Relaxed structures from a DFT study of CH4 adsorbed on amorphous Al2O3 with 7.2 F per nm²

They can include metastable forms and reference structures, such as a clean host or a free molecule. Learned potentials proposed many of the starting structures, and made any amorphous part.

A slab (Al36CF8H10O53), relaxed in r2SCAN+rVV10 with the first 52 atoms held:
108
Lattice="10.3634 0 0 -0.0736 10.699 0 0 0 28" pbc="T T F"
H 0.559 4.656 5
H 9.607 0.713 5.199
H 5.632 10.403 5.731
O 0.467 5.129 5.829
O 9.748 10.666 5.761
H 9.216 6.821 6.071
O 5.081 10.394 6.52
H 5.85 3.325 6.611
H 1.074 0.032 6.696
O 8.667 6.339 6.703
O 9.895 2.857 6.856
O 7.309 9.059 6.923
O 7.394 1.112 7.008
O 5.21 2.731 7.013
O 2.407 3.369 7.13
Al 9.449 4.684 7.081
Al 1.776 5.05 7.104
O 2.843 6.349 7.106
Al 8.641 10.293 7.097
O 1.708 0.529 7.281
Al 1.059 2.227 7.485
Al 5.694 1.061 7.626
O 7.882 4.029 7.639
O 9.609 8.793 7.656
Al 8.473 2.212 7.85
Al 5.698 9.097 7.78
Al 8.071 7.673 7.858
O 3.776 9.044 8.201
Al 3.864 3.176 8.336
O 0.419 4.942 8.326
O 9.387 0.712 8.424
Al 3.141 7.388 8.432
O 4.031 1.361 8.509
O 6.329 7.542 8.528
Al 2.936 10.63 8.5
O 5.972 10.427 8.972
Al 6.879 4.149 9.114
O 0.801 2.328 9.245
O 5.134 4.168 9.174
Al 10.305 8.272 9.16
O 1.593 7.613 9.329
O 9.011 7.104 9.36
O 7.605 2.534 9.503
O 2.728 4.054 9.619
Al 0.226 0.58 9.739
O 4.096 6.629 9.674
Al 0.954 4.024 9.782
O 1.936 10.629 9.955
O 7.274 5.504 10.122
Al 5.875 6.843 10.183
O 9.971 9.604 10.252
Al 4.009 4.947 10.604
Al 8.88 5.944 10.7
Al 5.891 10.093 10.683
O 10.067 4.609 10.886
Al 8.131 1.839 11.043
Al 1.983 7.237 11.042
O 9.811 1.269 11.225
O 6.343 8.378 11.209
O 7.016 0.558 11.47
O 2.478 5.627 11.529
O 5.213 5.708 11.646
O 0.299 7.428 11.656
Al 2.603 10.425 11.687
O 4.46 10.549 11.66
Al 10.071 9.136 11.903
O 2.764 8.524 11.981
O 8.05 3.243 12.106
O 2.305 1.424 12.332
O 5.228 2.491 12.306
O 8.611 5.896 12.524
O 0.899 10.178 12.585
Al 0.455 1.199 12.747
Al 9.565 4.267 12.701
Al 5.75 0.69 12.944
F 0.443 3.007 12.908
O 8.837 8.501 12.946
Al 7.05 8.492 12.958
Al 3.623 2.329 13.052
Al 6.644 3.159 13.205
Al 2.259 5.223 13.269
Al 5.12 5.938 13.383
Al 9.968 6.963 13.365
O 0.548 5.431 13.475
O 3.24 3.889 13.571
Al 2.754 8.141 13.725
O 6.597 9.995 13.685
O 6.48 7.047 13.788
O 3.461 6.522 13.859
O 9.525 1.18 14.032
O 6.18 4.646 14.012
F 4.275 1.036 14.062
O 6.829 1.676 14.082
Al 7.68 5.643 14.201
F 1.051 7.875 14.16
O 8.717 4.084 14.381
F 3.416 9.318 14.643
Al 7.929 0.396 14.668
F 8.967 6.704 14.863
Al 9.422 2.627 15.135
F 8.291 9.87 15.707
F 0.526 2.975 15.809
F 8.308 1.785 16.131
H 6.766 6.631 16.239
H 7.579 4.998 16.449
C 6.933 5.766 16.886
H 5.98 5.306 17.13
H 7.433 6.13 17.78

A slab (Al36CF8H10O53), relaxed in r2SCAN+rVV10 with the first 52 atoms held:
108
Lattice="10.3634 0 0 -0.0736 10.699 0 0 0 28" pbc="T T F"
H 0.559 4.656 5
H 9.607 0.713 5.199
H 5.632 10.403 5.731
O 0.467 5.129 5.829
O 9.748 10.666 5.761
H 9.216 6.821 6.071
O 5.081 10.394 6.52
H 5.85 3.325 6.611
H 1.074 0.032 6.696
O 8.667 6.339 6.703
O 9.895 2.857 6.856
O 7.309 9.059 6.923
O 7.394 1.112 7.008
O 5.21 2.731 7.013
O 2.407 3.369 7.13
Al 9.449 4.684 7.081
Al 1.776 5.05 7.104
O 2.843 6.349 7.106
Al 8.641 10.293 7.097
O 1.708 0.529 7.281
Al 1.059 2.227 7.485
Al 5.694 1.061 7.626
O 7.882 4.029 7.639
O 9.609 8.793 7.656
Al 8.473 2.212 7.85
Al 5.698 9.097 7.78
Al 8.071 7.673 7.858
O 3.776 9.044 8.201
Al 3.864 3.176 8.336
O 0.419 4.942 8.326
O 9.387 0.712 8.424
Al 3.141 7.388 8.432
O 4.031 1.361 8.509
O 6.329 7.542 8.528
Al 2.936 10.63 8.5
O 5.972 10.427 8.972
Al 6.879 4.149 9.114
O 0.801 2.328 9.245
O 5.134 4.168 9.174
Al 10.305 8.272 9.16
O 1.593 7.613 9.329
O 9.011 7.104 9.36
O 7.605 2.534 9.503
O 2.728 4.054 9.619
Al 0.226 0.58 9.739
O 4.096 6.629 9.674
Al 0.954 4.024 9.782
O 1.936 10.629 9.955
O 7.274 5.504 10.122
Al 5.875 6.843 10.183
O 9.971 9.604 10.252
Al 4.009 4.947 10.604
Al 8.88 5.944 10.7
Al 5.891 10.093 10.683
O 10.067 4.608 10.886
Al 8.131 1.839 11.043
Al 1.983 7.237 11.043
O 9.811 1.269 11.225
O 6.343 8.377 11.209
O 7.016 0.558 11.47
O 2.478 5.627 11.529
O 5.213 5.709 11.646
O 0.299 7.428 11.656
Al 2.603 10.425 11.687
O 4.46 10.549 11.66
Al 10.071 9.135 11.903
O 2.764 8.524 11.981
O 8.05 3.243 12.106
O 2.305 1.424 12.332
O 5.228 2.491 12.306
O 8.611 5.896 12.524
O 0.899 10.177 12.585
Al 0.455 1.199 12.747
Al 9.565 4.266 12.701
Al 5.749 0.69 12.944
F 0.443 3.007 12.908
O 8.837 8.5 12.946
Al 7.05 8.491 12.958
Al 3.623 2.328 13.052
Al 6.643 3.159 13.204
Al 2.259 5.223 13.269
Al 5.12 5.938 13.383
Al 9.968 6.963 13.365
O 0.547 5.431 13.475
O 3.239 3.888 13.572
Al 2.754 8.141 13.725
O 6.596 9.995 13.685
O 6.48 7.047 13.789
O 3.461 6.522 13.859
O 9.525 1.18 14.032
O 6.18 4.646 14.011
F 4.275 1.036 14.062
O 6.828 1.676 14.081
Al 7.68 5.643 14.201
F 1.051 7.874 14.16
O 8.716 4.084 14.381
F 3.416 9.318 14.643
Al 7.929 0.396 14.668
F 8.966 6.703 14.863
Al 9.421 2.627 15.135
F 8.291 9.869 15.706
F 0.524 2.975 15.812
F 8.307 1.784 16.131
H 6.77 6.625 16.252
H 7.596 5.001 16.465
C 6.914 5.747 16.885
H 5.957 5.268 17.071
H 7.363 6.095 17.812

A slab (Al36CF8H10O53), relaxed in r2SCAN+rVV10 with the first 52 atoms held:
108
Lattice="10.3634 0 0 -0.0736 10.699 0 0 0 28" pbc="T T F"
H 0.559 4.656 5
H 9.607 0.713 5.199
H 5.632 10.403 5.731
O 0.467 5.129 5.829
O 9.748 10.666 5.761
H 9.216 6.821 6.071
O 5.081 10.394 6.52
H 5.85 3.325 6.611
H 1.074 0.032 6.696
O 8.667 6.339 6.703
O 9.895 2.857 6.856
O 7.309 9.059 6.923
O 7.394 1.112 7.008
O 5.21 2.731 7.013
O 2.407 3.369 7.13
Al 9.449 4.684 7.081
Al 1.776 5.05 7.104
O 2.843 6.349 7.106
Al 8.641 10.293 7.097
O 1.708 0.529 7.281
Al 1.059 2.227 7.485
Al 5.694 1.061 7.626
O 7.882 4.029 7.639
O 9.609 8.793 7.656
Al 8.473 2.212 7.85
Al 5.698 9.097 7.78
Al 8.071 7.673 7.858
O 3.776 9.044 8.201
Al 3.864 3.176 8.336
O 0.419 4.942 8.326
O 9.387 0.712 8.424
Al 3.141 7.388 8.432
O 4.031 1.361 8.509
O 6.329 7.542 8.528
Al 2.936 10.63 8.5
O 5.972 10.427 8.972
Al 6.879 4.149 9.114
O 0.801 2.328 9.245
O 5.134 4.168 9.174
Al 10.305 8.272 9.16
O 1.593 7.613 9.329
O 9.011 7.104 9.36
O 7.605 2.534 9.503
O 2.728 4.054 9.619
Al 0.226 0.58 9.739
O 4.096 6.629 9.674
Al 0.954 4.024 9.782
O 1.936 10.629 9.955
O 7.274 5.504 10.122
Al 5.875 6.843 10.183
O 9.971 9.604 10.252
Al 4.009 4.947 10.604
Al 8.88 5.944 10.7
Al 5.891 10.093 10.683
O 10.067 4.608 10.886
Al 8.131 1.839 11.043
Al 1.983 7.237 11.043
O 9.811 1.269 11.225
O 6.343 8.377 11.209
O 7.016 0.558 11.47
O 2.478 5.627 11.529
O 5.214 5.709 11.646
O 0.299 7.428 11.656
Al 2.603 10.425 11.687
O 4.46 10.549 11.66
Al 10.071 9.135 11.903
O 2.764 8.524 11.981
O 8.05 3.243 12.106
O 2.305 1.424 12.332
O 5.228 2.491 12.306
O 8.611 5.896 12.524
O 0.899 10.178 12.585
Al 0.455 1.199 12.747
Al 9.565 4.267 12.701
Al 5.75 0.69 12.944
F 0.443 3.007 12.908
O 8.837 8.5 12.945
Al 7.05 8.492 12.958
Al 3.623 2.328 13.052
Al 6.644 3.159 13.205
Al 2.259 5.223 13.269
Al 5.12 5.938 13.383
Al 9.968 6.963 13.365
O 0.548 5.431 13.475
O 3.24 3.888 13.572
Al 2.754 8.141 13.725
O 6.597 9.995 13.685
O 6.48 7.047 13.788
O 3.461 6.522 13.859
O 9.525 1.18 14.031
O 6.18 4.646 14.012
F 4.275 1.036 14.062
O 6.829 1.676 14.082
Al 7.68 5.643 14.2
F 1.051 7.875 14.16
O 8.717 4.084 14.381
F 3.416 9.319 14.643
Al 7.93 0.396 14.668
F 8.967 6.703 14.863
Al 9.422 2.627 15.135
F 8.292 9.869 15.706
F 0.525 2.975 15.81
F 8.308 1.784 16.131
H 6.772 6.632 16.248
H 7.583 5 16.461
C 6.922 5.761 16.889
H 5.964 5.296 17.103
H 7.397 6.115 17.8
